Relaxed point defects in ZnHgSiS4 (I-4)

Each is one defect in a periodic cell, named by the atoms that it adds and removes. Nearby atoms may have rearranged, and its site needn't be the most stable one. Unless it was free, the lattice is the bulk crystal's, which may come from another functional.

One S vacancy (Hg9S35Si9Zn9), relaxed in r2SCAN:
62
Lattice="-8.5788 -2.8596 -4.8523 11.4384 -5.7192 0 8.5788 -8.5788 14.5568" pbc="T T T"
S -4.019 -4.333 -3.465
Si 3.116 -5.594 -2.581
Si -2.801 -5.745 -2.428
S 1.742 -6.916 -1.59
S 4.287 -10.26 -1.453
S 7.173 -6.925 -1.426
S -1.394 -4.508 -1.409
S 4.397 -4.403 -1.371
Zn -0.3 -0.446 -0.401
Zn 0.163 -5.778 -0.196
Hg -2.925 -2.924 -0.07
Hg 2.918 -8.602 -0.029
Zn 5.786 -5.706 -0.007
Hg 2.924 -2.877 0.072
S -1.076 -7.184 1.214
S 6.912 -9.994 1.344
S 4.539 -7.165 1.334
S 1.234 -4.302 1.302
S 10.193 -7.233 1.353
S 7.012 -4.263 1.365
Si 0.064 -8.551 2.386
Si 5.73 -8.568 2.416
Si 0.015 -2.922 2.385
S 7.174 -13.04 3.439
S 4.332 -9.767 3.486
S 10.075 -9.826 3.482
S 7.141 -7.367 3.464
S 1.444 -7.344 3.474
S 4.384 -4.087 3.488
Hg 5.782 -11.428 4.809
Zn 8.613 -8.577 4.824
Zn 2.865 -2.897 4.811
Hg 11.46 -11.494 4.932
Zn 2.87 -8.564 4.875
Hg 5.717 -5.772 4.925
S 9.752 -12.834 6.25
S 13.12 -10.054 6.208
S 1.597 -9.989 6.245
S 7.371 -9.987 6.226
S 9.849 -7.113 6.185
S 4.086 -7.138 6.268
Si 2.784 -11.379 7.331
Si 8.58 -11.386 7.289
Si 14.303 -11.449 7.34
S 9.943 -15.938 8.33
S 9.99 -10.166 8.322
S 7.206 -6.849 8.303
S 7.154 -12.569 8.362
S 13.011 -12.617 8.489
S 3.857 -10.175 8.745
Hg 8.595 -14.183 9.737
Zn 17.097 -11.452 9.729
Zn 5.671 -11.351 9.721
Zn 11.542 -11.314 9.651
Hg 8.562 -8.527 9.654
Hg 13.449 -15.064 10.384
S 15.87 -12.997 10.913
S 10.352 -12.828 11.016
S 6.943 -9.938 11.07
S 12.669 -9.827 11.129
Si 17.106 -14.228 12.035
S 10.039 -9.934 13.105
